Relaxed structures from a DFT study of an adlayer of CH3 on Si-terminated TiSi(210) (axes b < c < a)

They can include metastable forms and reference structures, such as a clean host or a free molecule. Learned potentials proposed many of the starting structures, and made any amorphous part.

A slab (CH3Si32Ti32), relaxed in rev-vdW-DF2 with the first 36 atoms held:
68
Lattice="10.9641 0 0 -4.5495 8.8918 0 0 0 25" pbc="T T F"
Si -0.157 1.901 6
Si 4.657 3.206 6
Si -2.432 6.347 6
Si 2.382 7.652 6
Ti 2.087 3.151 6.142
Ti 6.984 4.295 6.142
Ti -0.188 7.597 6.142
Ti 4.709 8.741 6.142
Ti 1.447 0.019 6.636
Ti 6.344 1.162 6.636
Ti -0.828 4.465 6.636
Ti 4.069 5.608 6.636
Si 3.774 1.107 6.778
Si 8.588 2.413 6.778
Si 1.499 5.553 6.778
Si 6.313 6.859 6.778
Si 8.401 0.67 8.426
Si 2.251 1.975 8.426
Si 6.126 5.116 8.426
Si -0.024 6.421 8.426
Ti -0.319 1.92 8.568
Ti 4.578 3.064 8.568
Ti -2.594 6.366 8.568
Ti 2.303 7.51 8.568
Ti 7.73 3.234 9.062
Ti 1.663 4.377 9.062
Ti 5.455 7.68 9.062
Ti -0.612 8.823 9.062
Si 6.182 1.181 9.204
Si -0.907 4.322 9.204
Si 3.907 5.627 9.204
Si -3.182 8.768 9.204
Si -0.155 0.744 10.852
Si 3.72 3.885 10.852
Si -2.43 5.19 10.852
Si 1.445 8.331 10.852
Ti 8.227 0.701 11.032
Ti 2.174 1.815 11.039
Ti 5.954 5.137 11.028
Ti -0.098 6.262 11.047
Ti 5.311 1.998 11.509
Ti -0.756 3.14 11.512
Ti 3.054 6.432 11.539
Ti -3.024 7.587 11.508
Si 7.613 3.139 11.627
Si 1.518 4.333 11.63
Si 5.349 7.577 11.619
Si -0.756 8.781 11.628
Ti -0.227 0.623 13.348
Ti 3.574 3.862 13.332
Ti -2.503 5.069 13.355
Ti 1.299 8.363 13.358
Si 3.878 8.391 13.432
Si 1.29 2.707 13.528
Si 6.16 3.924 13.514
Si -0.976 7.159 13.538
Ti 2.929 0.812 13.77
Ti 7.849 1.909 13.773
Ti 0.642 5.243 13.774
Ti 5.562 6.36 13.787
Si 5.222 1.829 14.185
Si -0.953 3.176 14.19
Si -3.227 7.614 14.186
Si 2.939 6.282 14.264
H 5.214 6.245 15.844
C 4.086 6.271 15.877
H 3.815 5.375 16.455
H 3.854 7.172 16.463

A slab (CH3Si32Ti32), relaxed in rev-vdW-DF2 with the first 36 atoms held:
68
Lattice="10.9641 0 0 -4.5495 8.8918 0 0 0 25" pbc="T T F"
Si -0.157 1.901 6
Si 4.657 3.206 6
Si -2.432 6.347 6
Si 2.382 7.652 6
Ti 2.087 3.151 6.142
Ti 6.984 4.295 6.142
Ti -0.188 7.597 6.142
Ti 4.709 8.741 6.142
Ti 1.447 0.019 6.636
Ti 6.344 1.162 6.636
Ti -0.828 4.465 6.636
Ti 4.069 5.608 6.636
Si 3.774 1.107 6.778
Si 8.588 2.413 6.778
Si 1.499 5.553 6.778
Si 6.313 6.859 6.778
Si 8.401 0.67 8.426
Si 2.251 1.975 8.426
Si 6.126 5.116 8.426
Si -0.024 6.421 8.426
Ti -0.319 1.92 8.568
Ti 4.578 3.064 8.568
Ti -2.594 6.366 8.568
Ti 2.303 7.51 8.568
Ti 7.73 3.234 9.062
Ti 1.663 4.377 9.062
Ti 5.455 7.68 9.062
Ti -0.612 8.823 9.062
Si 6.182 1.181 9.204
Si -0.907 4.322 9.204
Si 3.907 5.627 9.204
Si -3.182 8.768 9.204
Si -0.155 0.744 10.852
Si 3.72 3.885 10.852
Si -2.43 5.19 10.852
Si 1.445 8.331 10.852
Ti 8.228 0.708 11.03
Ti 2.176 1.815 11.04
Ti 5.952 5.15 11.039
Ti -0.101 6.267 11.043
Ti 5.312 1.998 11.507
Ti -0.761 3.124 11.52
Ti 3.045 6.441 11.511
Ti -3.021 7.584 11.508
Si 7.606 3.142 11.627
Si 1.513 4.341 11.628
Si 5.347 7.59 11.619
Si -0.756 8.788 11.627
Ti -0.24 0.651 13.368
Ti 3.602 3.922 13.356
Ti -2.518 5.101 13.352
Ti 1.313 8.367 13.353
Si 1.337 2.731 13.506
Si 6.18 3.921 13.528
Si -0.969 7.177 13.53
Si 3.884 8.353 13.453
Ti 2.953 0.831 13.771
Ti 7.895 1.92 13.779
Ti 0.695 5.301 13.771
Ti 5.598 6.357 13.759
Si 5.257 1.835 14.191
Si -0.928 3.294 14.158
Si 2.981 6.285 14.192
Si -3.216 7.651 14.181
H 10.395 0.846 15.466
C 9.777 1.79 15.467
H 8.74 1.483 15.765
H -0.812 2.33 16.352

A slab (CH3Si32Ti32), relaxed in rev-vdW-DF2 with the first 36 atoms held:
68
Lattice="10.9641 0 0 -4.5495 8.8918 0 0 0 25" pbc="T T F"
Si -0.157 1.901 6
Si 4.657 3.206 6
Si -2.432 6.347 6
Si 2.382 7.652 6
Ti 2.087 3.151 6.142
Ti 6.984 4.295 6.142
Ti -0.188 7.597 6.142
Ti 4.709 8.741 6.142
Ti 1.447 0.019 6.636
Ti 6.344 1.162 6.636
Ti -0.828 4.465 6.636
Ti 4.069 5.608 6.636
Si 3.774 1.107 6.778
Si 8.588 2.413 6.778
Si 1.499 5.553 6.778
Si 6.313 6.859 6.778
Si 8.401 0.67 8.426
Si 2.251 1.975 8.426
Si 6.126 5.116 8.426
Si -0.024 6.421 8.426
Ti -0.319 1.92 8.568
Ti 4.578 3.064 8.568
Ti -2.594 6.366 8.568
Ti 2.303 7.51 8.568
Ti 7.73 3.234 9.062
Ti 1.663 4.377 9.062
Ti 5.455 7.68 9.062
Ti -0.612 8.823 9.062
Si 6.182 1.181 9.204
Si -0.907 4.322 9.204
Si 3.907 5.627 9.204
Si -3.182 8.768 9.204
Si -0.155 0.744 10.852
Si 3.72 3.885 10.852
Si -2.43 5.19 10.852
Si 1.445 8.331 10.852
Ti 8.227 0.703 11.039
Ti 2.174 1.821 11.043
Ti 5.953 5.153 11.03
Ti -0.099 6.261 11.04
Ti 5.32 1.995 11.511
Ti -0.746 3.138 11.508
Ti 3.037 6.444 11.507
Ti -3.036 7.57 11.52
Si 7.622 3.143 11.618
Si 1.519 4.342 11.627
Si 5.331 7.588 11.627
Si -0.762 8.787 11.628
Ti -0.243 0.655 13.352
Ti 3.588 3.921 13.353
Ti -2.515 5.097 13.367
Ti 1.327 8.367 13.355
Si 1.306 2.731 13.53
Si 6.159 3.906 13.452
Si -0.937 7.177 13.506
Si 3.905 8.366 13.528
Ti 2.97 0.855 13.771
Ti 7.872 1.911 13.758
Ti 0.678 5.276 13.771
Ti 5.62 6.365 13.779
Si 5.256 1.839 14.193
Si -0.941 3.205 14.181
Si 2.982 6.281 14.191
Si -3.203 7.739 14.159
H 8.115 5.292 15.468
C 7.499 6.237 15.467
H 6.461 5.93 15.761
H -3.094 6.774 16.356

A slab (CH3Si32Ti32), relaxed in rev-vdW-DF2 with the first 36 atoms held:
68
Lattice="10.9641 0 0 -4.5495 8.8918 0 0 0 25" pbc="T T F"
Si -0.157 1.901 6
Si 4.657 3.206 6
Si -2.432 6.347 6
Si 2.382 7.652 6
Ti 2.087 3.151 6.142
Ti 6.984 4.295 6.142
Ti -0.188 7.597 6.142
Ti 4.709 8.741 6.142
Ti 1.447 0.019 6.636
Ti 6.344 1.162 6.636
Ti -0.828 4.465 6.636
Ti 4.069 5.608 6.636
Si 3.774 1.107 6.778
Si 8.588 2.413 6.778
Si 1.499 5.553 6.778
Si 6.313 6.859 6.778
Si 8.401 0.67 8.426
Si 2.251 1.975 8.426
Si 6.126 5.116 8.426
Si -0.024 6.421 8.426
Ti -0.319 1.92 8.568
Ti 4.578 3.064 8.568
Ti -2.594 6.366 8.568
Ti 2.303 7.51 8.568
Ti 7.73 3.234 9.062
Ti 1.663 4.377 9.062
Ti 5.455 7.68 9.062
Ti -0.612 8.823 9.062
Si 6.182 1.181 9.204
Si -0.907 4.322 9.204
Si 3.907 5.627 9.204
Si -3.182 8.768 9.204
Si -0.155 0.744 10.852
Si 3.72 3.885 10.852
Si -2.43 5.19 10.852
Si 1.445 8.331 10.852
Ti 8.228 0.7 11.039
Ti 2.179 1.813 11.039
Ti 5.957 5.14 11.043
Ti -0.093 6.257 11.03
Ti 5.316 2.002 11.508
Ti -0.752 3.137 11.505
Ti 3.021 6.443 11.522
Ti -3.025 7.59 11.508
Si 7.619 3.136 11.627
Si 1.517 4.327 11.626
Si 5.339 7.578 11.629
Si -0.747 8.786 11.619
Ti -0.198 0.628 13.355
Ti 3.596 3.868 13.352
Ti -2.48 5.062 13.353
Ti 1.32 8.32 13.367
Si 1.314 2.717 13.531
Si 6.186 3.905 13.53
Si -0.985 7.155 13.454
Si 3.928 8.377 13.506
Ti 2.948 0.818 13.762
Ti 7.884 1.908 13.768
Ti 0.693 5.278 13.779
Ti 5.637 6.353 13.769
Si 5.253 1.809 14.18
Si -0.92 3.191 14.192
Si 3.059 6.214 14.159
Si -3.192 7.634 14.192
C 1.689 6.878 15.472
H 1.284 7.93 15.472
H 0.835 6.215 15.773
H 2.349 6.864 16.354

A slab (CH3Si32Ti32), relaxed in rev-vdW-DF2 with the first 36 atoms held:
68
Lattice="10.9641 0 0 -4.5495 8.8918 0 0 0 25" pbc="T T F"
Si -0.157 1.901 6
Si 4.657 3.206 6
Si -2.432 6.347 6
Si 2.382 7.652 6
Ti 2.087 3.151 6.142
Ti 6.984 4.295 6.142
Ti -0.188 7.597 6.142
Ti 4.709 8.741 6.142
Ti 1.447 0.019 6.636
Ti 6.344 1.162 6.636
Ti -0.828 4.465 6.636
Ti 4.069 5.608 6.636
Si 3.774 1.107 6.778
Si 8.588 2.413 6.778
Si 1.499 5.553 6.778
Si 6.313 6.859 6.778
Si 8.401 0.67 8.426
Si 2.251 1.975 8.426
Si 6.126 5.116 8.426
Si -0.024 6.421 8.426
Ti -0.319 1.92 8.568
Ti 4.578 3.064 8.568
Ti -2.594 6.366 8.568
Ti 2.303 7.51 8.568
Ti 7.73 3.234 9.062
Ti 1.663 4.377 9.062
Ti 5.455 7.68 9.062
Ti -0.612 8.823 9.062
Si 6.182 1.181 9.204
Si -0.907 4.322 9.204
Si 3.907 5.627 9.204
Si -3.182 8.768 9.204
Si -0.155 0.744 10.852
Si 3.72 3.885 10.852
Si -2.43 5.19 10.852
Si 1.445 8.331 10.852
Ti 8.234 0.693 11.034
Ti 2.169 1.825 11.012
Ti 5.958 5.139 11.032
Ti -0.105 6.278 11.053
Ti 5.328 2.008 11.502
Ti -0.739 3.14 11.505
Ti 3.045 6.444 11.513
Ti -3.015 7.591 11.499
Si 7.631 3.134 11.62
Si 1.523 4.348 11.626
Si 5.347 7.58 11.624
Si -0.76 8.825 11.7
Ti -0.205 0.612 13.347
Ti 3.608 3.922 13.349
Ti -2.466 5.062 13.348
Ti 1.337 8.347 13.359
Si 1.316 2.712 13.484
Si 6.198 3.909 13.517
Si -0.957 7.163 13.537
Si 3.913 8.354 13.531
Ti 7.887 1.898 13.758
Ti 0.671 5.263 13.774
Ti 5.586 6.329 13.757
Ti 2.923 0.82 14.082
Si 5.289 1.829 14.162
Si -0.912 3.163 14.183
Si 2.966 6.276 14.193
Si -3.222 7.562 14.153
C 2.647 1.046 16.18
H 1.622 0.899 16.548
H 3.288 0.241 16.595
H 3.026 2.009 16.555

A slab (C2H6Si32Ti32), relaxed in rev-vdW-DF2 with the first 36 atoms held:
72
Lattice="10.9641 0 0 -4.5495 8.8918 0 0 0 25" pbc="T T F"
Si -0.157 1.901 6
Si 4.657 3.206 6
Si -2.432 6.347 6
Si 2.382 7.652 6
Ti 2.087 3.151 6.142
Ti 6.984 4.295 6.142
Ti -0.188 7.597 6.142
Ti 4.709 8.741 6.142
Ti 1.447 0.019 6.636
Ti 6.344 1.162 6.636
Ti -0.828 4.465 6.636
Ti 4.069 5.608 6.636
Si 3.774 1.107 6.778
Si 8.588 2.413 6.778
Si 1.499 5.553 6.778
Si 6.313 6.859 6.778
Si 8.401 0.67 8.426
Si 2.251 1.975 8.426
Si 6.126 5.116 8.426
Si -0.024 6.421 8.426
Ti -0.319 1.92 8.568
Ti 4.578 3.064 8.568
Ti -2.594 6.366 8.568
Ti 2.303 7.51 8.568
Ti 7.73 3.234 9.062
Ti 1.663 4.377 9.062
Ti 5.455 7.68 9.062
Ti -0.612 8.823 9.062
Si 6.182 1.181 9.204
Si -0.907 4.322 9.204
Si 3.907 5.627 9.204
Si -3.182 8.768 9.204
Si -0.155 0.744 10.852
Si 3.72 3.885 10.852
Si -2.43 5.19 10.852
Si 1.445 8.331 10.852
Ti 8.228 0.695 11.02
Ti 2.176 1.815 11.044
Ti 5.954 5.141 11.02
Ti -0.098 6.261 11.044
Ti 5.323 1.986 11.54
Ti -0.754 3.14 11.513
Ti 3.049 6.432 11.54
Ti -3.029 7.586 11.513
Si 7.618 3.133 11.619
Si 1.516 4.331 11.63
Si 5.344 7.579 11.619
Si -0.759 8.777 11.63
Ti 3.559 3.873 13.334
Ti 1.284 8.318 13.334
Ti -0.241 0.621 13.351
Si 6.134 3.955 13.423
Ti -2.516 5.067 13.351
Si 3.859 8.401 13.422
Si 1.284 2.701 13.539
Si -0.991 7.147 13.539
Ti 2.912 0.789 13.776
Ti 7.821 1.916 13.788
Ti 0.637 5.235 13.776
Ti 5.545 6.362 13.788
Si -0.968 3.168 14.191
Si -3.243 7.614 14.191
Si 5.209 1.827 14.269
Si 2.934 6.273 14.27
H 7.472 1.841 15.855
C 6.345 1.902 15.89
H 5.196 6.317 15.856
C 4.068 6.355 15.891
H 6.135 2.83 16.441
H 3.843 7.28 16.442
H 6.053 1.036 16.501
H 3.79 5.485 16.502

A slab (C2H6Si32Ti32), relaxed in rev-vdW-DF2 with the first 36 atoms held:
72
Lattice="10.9641 0 0 -4.5495 8.8918 0 0 0 25" pbc="T T F"
Si -0.157 1.901 6
Si 4.657 3.206 6
Si -2.432 6.347 6
Si 2.382 7.652 6
Ti 2.087 3.151 6.142
Ti 6.984 4.295 6.142
Ti -0.188 7.597 6.142
Ti 4.709 8.741 6.142
Ti 1.447 0.019 6.636
Ti 6.344 1.162 6.636
Ti -0.828 4.465 6.636
Ti 4.069 5.608 6.636
Si 3.774 1.107 6.778
Si 8.588 2.413 6.778
Si 1.499 5.553 6.778
Si 6.313 6.859 6.778
Si 8.401 0.67 8.426
Si 2.251 1.975 8.426
Si 6.126 5.116 8.426
Si -0.024 6.421 8.426
Ti -0.319 1.92 8.568
Ti 4.578 3.064 8.568
Ti -2.594 6.366 8.568
Ti 2.303 7.51 8.568
Ti 7.73 3.234 9.062
Ti 1.663 4.377 9.062
Ti 5.455 7.68 9.062
Ti -0.612 8.823 9.062
Si 6.182 1.181 9.204
Si -0.907 4.322 9.204
Si 3.907 5.627 9.204
Si -3.182 8.768 9.204
Si -0.155 0.744 10.852
Si 3.72 3.885 10.852
Si -2.43 5.19 10.852
Si 1.445 8.331 10.852
Ti 8.225 0.702 11.028
Ti 2.168 1.821 11.029
Ti 5.953 5.139 11.035
Ti -0.097 6.259 11.039
Ti 5.313 1.999 11.508
Ti -0.756 3.136 11.513
Ti 3.05 6.43 11.547
Ti -3.024 7.604 11.545
Si 7.61 3.14 11.626
Si 1.517 4.331 11.632
Si 5.343 7.579 11.617
Si -0.758 8.791 11.619
Ti -0.273 0.638 13.325
Ti 3.567 3.854 13.338
Ti -2.508 5.054 13.36
Si -0.963 7.12 13.441
Ti 1.291 8.349 13.35
Si 3.86 8.387 13.427
Si 1.29 2.687 13.522
Si 6.151 3.917 13.531
Ti 2.922 0.777 13.789
Ti 7.839 1.905 13.771
Ti 0.643 5.224 13.785
Ti 5.533 6.347 13.775
Si 5.208 1.817 14.183
Si -0.96 3.166 14.19
Si 2.937 6.263 14.281
Si -3.242 7.596 14.265
H 2.625 0.561 15.847
H 5.223 6.379 15.829
C 4.093 6.351 15.884
C -2.55 8.514 15.878
H 3.833 7.258 16.449
H 3.87 5.462 16.491
H -1.946 7.799 16.455
H -3.432 8.808 16.465

A slab (C2H6Si32Ti32), relaxed in rev-vdW-DF2 with the first 36 atoms held:
72
Lattice="10.9641 0 0 -4.5495 8.8918 0 0 0 25" pbc="T T F"
Si -0.157 1.901 6
Si 4.657 3.206 6
Si -2.432 6.347 6
Si 2.382 7.652 6
Ti 2.087 3.151 6.142
Ti 6.984 4.295 6.142
Ti -0.188 7.597 6.142
Ti 4.709 8.741 6.142
Ti 1.447 0.019 6.636
Ti 6.344 1.162 6.636
Ti -0.828 4.465 6.636
Ti 4.069 5.608 6.636
Si 3.774 1.107 6.778
Si 8.588 2.413 6.778
Si 1.499 5.553 6.778
Si 6.313 6.859 6.778
Si 8.401 0.67 8.426
Si 2.251 1.975 8.426
Si 6.126 5.116 8.426
Si -0.024 6.421 8.426
Ti -0.319 1.92 8.568
Ti 4.578 3.064 8.568
Ti -2.594 6.366 8.568
Ti 2.303 7.51 8.568
Ti 7.73 3.234 9.062
Ti 1.663 4.377 9.062
Ti 5.455 7.68 9.062
Ti -0.612 8.823 9.062
Si 6.182 1.181 9.204
Si -0.907 4.322 9.204
Si 3.907 5.627 9.204
Si -3.182 8.768 9.204
Si -0.155 0.744 10.852
Si 3.72 3.885 10.852
Si -2.43 5.19 10.852
Si 1.445 8.331 10.852
Ti 8.227 0.712 11.028
Ti 2.176 1.82 11.042
Ti 5.952 5.158 11.028
Ti -0.098 6.266 11.043
Ti 5.316 1.997 11.51
Ti -0.757 3.12 11.525
Ti 3.041 6.444 11.51
Ti -3.032 7.566 11.524
Si 7.612 3.145 11.617
Si 1.512 4.343 11.628
Si 5.337 7.591 11.616
Si -0.763 8.789 11.629
Ti -0.259 0.68 13.362
Ti 3.605 3.935 13.356
Ti -2.532 5.124 13.363
Ti 1.329 8.38 13.356
Si 1.342 2.744 13.509
Si 6.169 3.915 13.455
Si -0.933 7.19 13.51
Si 3.893 8.361 13.454
Ti 2.99 0.865 13.775
Ti 7.905 1.929 13.768
Ti 0.716 5.31 13.775
Ti 5.631 6.376 13.768
Si 5.281 1.847 14.203
Si -0.928 3.313 14.159
Si 3.005 6.293 14.203
Si -3.203 7.761 14.158
H 10.392 0.882 15.459
C 9.764 1.824 15.473
H 8.116 5.328 15.45
C 7.495 6.274 15.471
H 8.725 1.507 15.758
H 6.455 5.961 15.756
H -0.832 2.348 16.371
H -3.097 6.792 16.37

A slab (C2H6Si32Ti32), relaxed in rev-vdW-DF2 with the first 36 atoms held:
72
Lattice="10.9641 0 0 -4.5495 8.8918 0 0 0 25" pbc="T T F"
Si -0.157 1.901 6
Si 4.657 3.206 6
Si -2.432 6.347 6
Si 2.382 7.652 6
Ti 2.087 3.151 6.142
Ti 6.984 4.295 6.142
Ti -0.188 7.597 6.142
Ti 4.709 8.741 6.142
Ti 1.447 0.019 6.636
Ti 6.344 1.162 6.636
Ti -0.828 4.465 6.636
Ti 4.069 5.608 6.636
Si 3.774 1.107 6.778
Si 8.588 2.413 6.778
Si 1.499 5.553 6.778
Si 6.313 6.859 6.778
Si 8.401 0.67 8.426
Si 2.251 1.975 8.426
Si 6.126 5.116 8.426
Si -0.024 6.421 8.426
Ti -0.319 1.92 8.568
Ti 4.578 3.064 8.568
Ti -2.594 6.366 8.568
Ti 2.303 7.51 8.568
Ti 7.73 3.234 9.062
Ti 1.663 4.377 9.062
Ti 5.455 7.68 9.062
Ti -0.612 8.823 9.062
Si 6.182 1.181 9.204
Si -0.907 4.322 9.204
Si 3.907 5.627 9.204
Si -3.182 8.768 9.204
Si -0.155 0.744 10.852
Si 3.72 3.885 10.852
Si -2.43 5.19 10.852
Si 1.445 8.331 10.852
Ti 8.228 0.696 11.029
Ti 2.176 1.82 11.049
Ti 5.952 5.155 11.021
Ti -0.101 6.26 11.039
Ti 5.329 1.986 11.537
Ti -0.745 3.138 11.51
Ti 3.033 6.444 11.506
Ti -3.039 7.571 11.524
Si 7.628 3.135 11.61
Si 1.518 4.338 11.627
Si 5.327 7.588 11.625
Si -0.763 8.782 11.633
Ti 1.316 8.321 13.334
Ti -0.254 0.653 13.356
Ti 3.576 3.924 13.357
Si 6.141 3.935 13.375
Ti -2.527 5.093 13.363
Si 1.301 2.723 13.541
Si -0.952 7.166 13.509
Si 3.891 8.377 13.522
Ti 2.953 0.831 13.782
Ti 7.846 1.923 13.779
Ti 0.672 5.266 13.77
Ti 5.608 6.369 13.781
Si -0.954 3.194 14.184
Si 2.97 6.28 14.189
Si -3.219 7.731 14.156
Si 5.239 1.843 14.27
H 8.095 5.266 15.457
C 7.485 6.216 15.46
H 7.509 1.898 15.841
H 6.445 5.913 15.757
C 6.382 1.914 15.882
H -3.1 6.753 16.345
H 6.141 2.831 16.439
H 6.125 1.035 16.491

A slab (C4H12Si32Ti32), relaxed in rev-vdW-DF2 with the first 36 atoms held:
80
Lattice="10.9641 0 0 -4.5495 8.8918 0 0 0 25" pbc="T T F"
Si -0.157 1.901 6
Si 4.657 3.206 6
Si -2.432 6.347 6
Si 2.382 7.652 6
Ti 2.087 3.151 6.142
Ti 6.984 4.295 6.142
Ti -0.188 7.597 6.142
Ti 4.709 8.741 6.142
Ti 1.447 0.019 6.636
Ti 6.344 1.162 6.636
Ti -0.828 4.465 6.636
Ti 4.069 5.608 6.636
Si 3.774 1.107 6.778
Si 8.588 2.413 6.778
Si 1.499 5.553 6.778
Si 6.313 6.859 6.778
Si 8.401 0.67 8.426
Si 2.251 1.975 8.426
Si 6.126 5.116 8.426
Si -0.024 6.421 8.426
Ti -0.319 1.92 8.568
Ti 4.578 3.064 8.568
Ti -2.594 6.366 8.568
Ti 2.303 7.51 8.568
Ti 7.73 3.234 9.062
Ti 1.663 4.377 9.062
Ti 5.455 7.68 9.062
Ti -0.612 8.823 9.062
Si 6.182 1.181 9.204
Si -0.907 4.322 9.204
Si 3.907 5.627 9.204
Si -3.182 8.768 9.204
Si -0.155 0.744 10.852
Si 3.72 3.885 10.852
Si -2.43 5.19 10.852
Si 1.445 8.331 10.852
Ti 8.226 0.698 11.022
Ti 2.174 1.815 11.024
Ti 5.951 5.144 11.022
Ti -0.101 6.261 11.024
Ti 5.323 1.984 11.554
Si 7.613 3.133 11.622
Ti -0.756 3.156 11.555
Si 1.515 4.337 11.623
Ti 3.048 6.43 11.554
Ti -3.031 7.601 11.555
Si 5.338 7.579 11.622
Si -0.76 8.783 11.623
Ti -0.286 0.621 13.331
Ti 3.544 3.85 13.333
Ti -2.561 5.067 13.331
Ti 1.27 8.296 13.333
Si 1.291 2.644 13.43
Si 6.107 3.945 13.427
Si -0.983 7.09 13.429
Si 3.832 8.391 13.427
Ti 2.89 0.746 13.79
Ti 7.78 1.906 13.79
Ti 0.616 5.191 13.79
Ti 5.505 6.352 13.789
Si 5.184 1.79 14.287
Si -0.997 3.156 14.288
Si 2.909 6.236 14.287
Si -3.272 7.6 14.289
H 2.745 0.445 15.85
H 7.45 1.973 15.847
H 0.473 4.891 15.849
H 5.174 6.428 15.846
C 6.319 1.948 15.9
C -0.201 3.982 15.901
C 4.043 6.4 15.9
C -2.473 8.424 15.902
H 6.061 2.871 16.44
H 0.403 3.236 16.438
H 3.783 7.323 16.439
H -1.864 7.68 16.436
H 6.089 1.075 16.528
H -1.045 4.299 16.531
H 3.816 5.527 16.529
H -3.317 8.735 16.534

A slab (C4H12Si32Ti32), relaxed in rev-vdW-DF2 with the first 36 atoms held:
80
Lattice="10.9641 0 0 -4.5495 8.8918 0 0 0 25" pbc="T T F"
Si -0.157 1.901 6
Si 4.657 3.206 6
Si -2.432 6.347 6
Si 2.382 7.652 6
Ti 2.087 3.151 6.142
Ti 6.984 4.295 6.142
Ti -0.188 7.597 6.142
Ti 4.709 8.741 6.142
Ti 1.447 0.019 6.636
Ti 6.344 1.162 6.636
Ti -0.828 4.465 6.636
Ti 4.069 5.608 6.636
Si 3.774 1.107 6.778
Si 8.588 2.413 6.778
Si 1.499 5.553 6.778
Si 6.313 6.859 6.778
Si 8.401 0.67 8.426
Si 2.251 1.975 8.426
Si 6.126 5.116 8.426
Si -0.024 6.421 8.426
Ti -0.319 1.92 8.568
Ti 4.578 3.064 8.568
Ti -2.594 6.366 8.568
Ti 2.303 7.51 8.568
Ti 7.73 3.234 9.062
Ti 1.663 4.377 9.062
Ti 5.455 7.68 9.062
Ti -0.612 8.823 9.062
Si 6.182 1.181 9.204
Si -0.907 4.322 9.204
Si 3.907 5.627 9.204
Si -3.182 8.768 9.204
Si -0.155 0.744 10.852
Si 3.72 3.885 10.852
Si -2.43 5.19 10.852
Si 1.445 8.331 10.852
Ti 8.232 0.693 11.011
Ti 2.167 1.832 11.046
Ti 5.955 5.14 11.026
Ti -0.099 6.26 11.016
Ti 5.324 1.989 11.547
Ti -0.754 3.137 11.501
Ti 3.051 6.438 11.54
Si 7.616 3.128 11.614
Ti -3.018 7.603 11.553
Si 5.352 7.575 11.613
Si -0.757 8.792 11.616
Si 1.503 4.359 11.695
Ti -0.26 0.624 13.327
Ti 3.571 3.856 13.346
Ti -2.51 5.037 13.343
Ti 1.291 8.32 13.323
Si 6.135 3.947 13.434
Si -0.967 7.101 13.399
Si 3.864 8.395 13.41
Si 1.291 2.682 13.542
Ti 2.911 0.751 13.786
Ti 7.806 1.9 13.782
Ti 5.55 6.359 13.777
Ti 0.629 5.232 14.073
Si -0.977 3.106 14.169
Si 2.978 6.267 14.247
Si 5.193 1.813 14.27
Si -3.229 7.585 14.291
H 2.753 0.492 15.835
H 5.183 6.415 15.848
H 7.464 1.83 15.85
C 6.337 1.88 15.886
C 4.053 6.398 15.886
C -2.455 8.464 15.887
C 0.631 5.478 16.214
H 6.12 2.803 16.443
H 3.792 7.319 16.429
H -1.843 7.729 16.429
H 6.05 1.009 16.494
H -0.426 5.411 16.526
H 3.8 5.524 16.503
H -3.303 8.775 16.514
H 1.058 6.399 16.639
H 1.164 4.614 16.654

A slab (C4H12Si32Ti32), relaxed in rev-vdW-DF2 with the first 36 atoms held:
80
Lattice="10.9641 0 0 -4.5495 8.8918 0 0 0 25" pbc="T T F"
Si -0.157 1.901 6
Si 4.657 3.206 6
Si -2.432 6.347 6
Si 2.382 7.652 6
Ti 2.087 3.151 6.142
Ti 6.984 4.295 6.142
Ti -0.188 7.597 6.142
Ti 4.709 8.741 6.142
Ti 1.447 0.019 6.636
Ti 6.344 1.162 6.636
Ti -0.828 4.465 6.636
Ti 4.069 5.608 6.636
Si 3.774 1.107 6.778
Si 8.588 2.413 6.778
Si 1.499 5.553 6.778
Si 6.313 6.859 6.778
Si 8.401 0.67 8.426
Si 2.251 1.975 8.426
Si 6.126 5.116 8.426
Si -0.024 6.421 8.426
Ti -0.319 1.92 8.568
Ti 4.578 3.064 8.568
Ti -2.594 6.366 8.568
Ti 2.303 7.51 8.568
Ti 7.73 3.234 9.062
Ti 1.663 4.377 9.062
Ti 5.455 7.68 9.062
Ti -0.612 8.823 9.062
Si 6.182 1.181 9.204
Si -0.907 4.322 9.204
Si 3.907 5.627 9.204
Si -3.182 8.768 9.204
Si -0.155 0.744 10.852
Si 3.72 3.885 10.852
Si -2.43 5.19 10.852
Si 1.445 8.331 10.852
Ti 8.226 0.703 11.014
Ti 2.171 1.819 11.029
Ti 5.954 5.146 11.021
Ti -0.1 6.262 11.033
Ti 5.317 1.991 11.534
Ti -0.761 3.127 11.53
Ti 3.05 6.432 11.546
Si 7.614 3.126 11.635
Si 1.51 4.336 11.632
Ti -3.023 7.601 11.565
Si 5.346 7.585 11.617
Si -0.757 8.794 11.618
Ti -0.291 0.66 13.332
Ti 3.566 3.885 13.334
Ti 1.279 8.334 13.329
Si 6.124 3.956 13.418
Ti -2.545 5.08 13.356
Si -0.97 7.117 13.43
Si 3.832 8.398 13.381
Si 1.32 2.7 13.499
Ti 2.914 0.769 13.781
Ti 7.843 1.937 13.845
Ti 0.673 5.253 13.789
Ti 5.532 6.365 13.783
Si -0.957 3.261 14.168
Si 5.198 1.817 14.293
Si 2.954 6.276 14.291
Si -3.26 7.637 14.299
H 10.509 0.775 15.371
C 9.868 1.708 15.458
H 2.789 0.465 15.841
H 8.877 1.335 15.798
H 5.224 6.444 15.845
H 7.232 2.469 15.935
C 4.093 6.449 15.901
C -2.405 8.427 15.9
C 6.16 2.156 15.975
H -0.667 2.221 16.335
H 3.853 7.389 16.422
H -1.761 7.682 16.389
H 5.678 3.019 16.461
H 6.087 1.272 16.625
H 3.845 5.597 16.55
H -3.222 8.709 16.582
